Relaxed structures from a DFT study of a free-standing (110) film of 4 cation layers cut from α-PbO2-type (Pbcn) TiO2; indexed on a 4.5 × 5.5 × 4.9 Å cell, bare

They can include metastable forms, forms that only their symmetry keeps from distorting, and reference structures, such as a clean host or a free molecule. Many lattices were held, and may come from another functional. Learned potentials proposed many of the starting structures, and made any amorphous part.

A film (32 O and 16 Ti atoms), relaxed in r2SCAN+rVV10:
48
Lattice="4.885 0 0 0 7.1264 0 0 0 26.7" pbc="T T F"
O 0.29 0.001 6.985
O 2.146 3.565 6.985
O 4.49 2.607 7.62
O 2.832 6.17 7.62
Ti 3.801 0.813 7.777
Ti 3.52 4.377 7.777
O 2.025 1.333 8.459
Ti 1.223 2.998 8.529
O 0.411 4.896 8.459
Ti 1.213 6.561 8.529
O 4.498 0.368 9.382
O 2.823 3.931 9.382
O 0.395 2.912 10.389
O 2.042 6.475 10.389
Ti 3.582 0.193 11.109
Ti 3.74 3.756 11.109
O 2.833 1.902 11.213
O 4.488 5.465 11.213
O 0.387 0.666 12.003
O 2.049 4.229 12.002
Ti 1.195 2.312 12.134
Ti 1.241 5.876 12.134
O 4.486 3.221 12.826
O 2.836 6.784 12.826
O 2.043 2.217 13.873
O 0.394 5.78 13.873
Ti 3.638 3.125 14.566
Ti 3.684 6.688 14.566
O 4.492 1.209 14.697
O 2.83 4.772 14.697
O 0.391 3.536 15.487
O 2.046 7.099 15.487
Ti 1.298 1.681 15.591
Ti 1.139 5.245 15.591
O 2.837 2.526 16.311
O 4.485 6.089 16.311
O 0.381 1.506 17.318
O 2.056 5.07 17.318
O 2.854 0.542 18.241
Ti 3.666 2.439 18.171
O 4.468 4.105 18.241
Ti 3.656 6.002 18.17
Ti 1.078 1.061 18.923
Ti 1.359 4.624 18.923
O 2.048 2.831 19.08
O 0.389 6.394 19.08
O 4.589 1.873 19.715
O 2.733 5.436 19.715
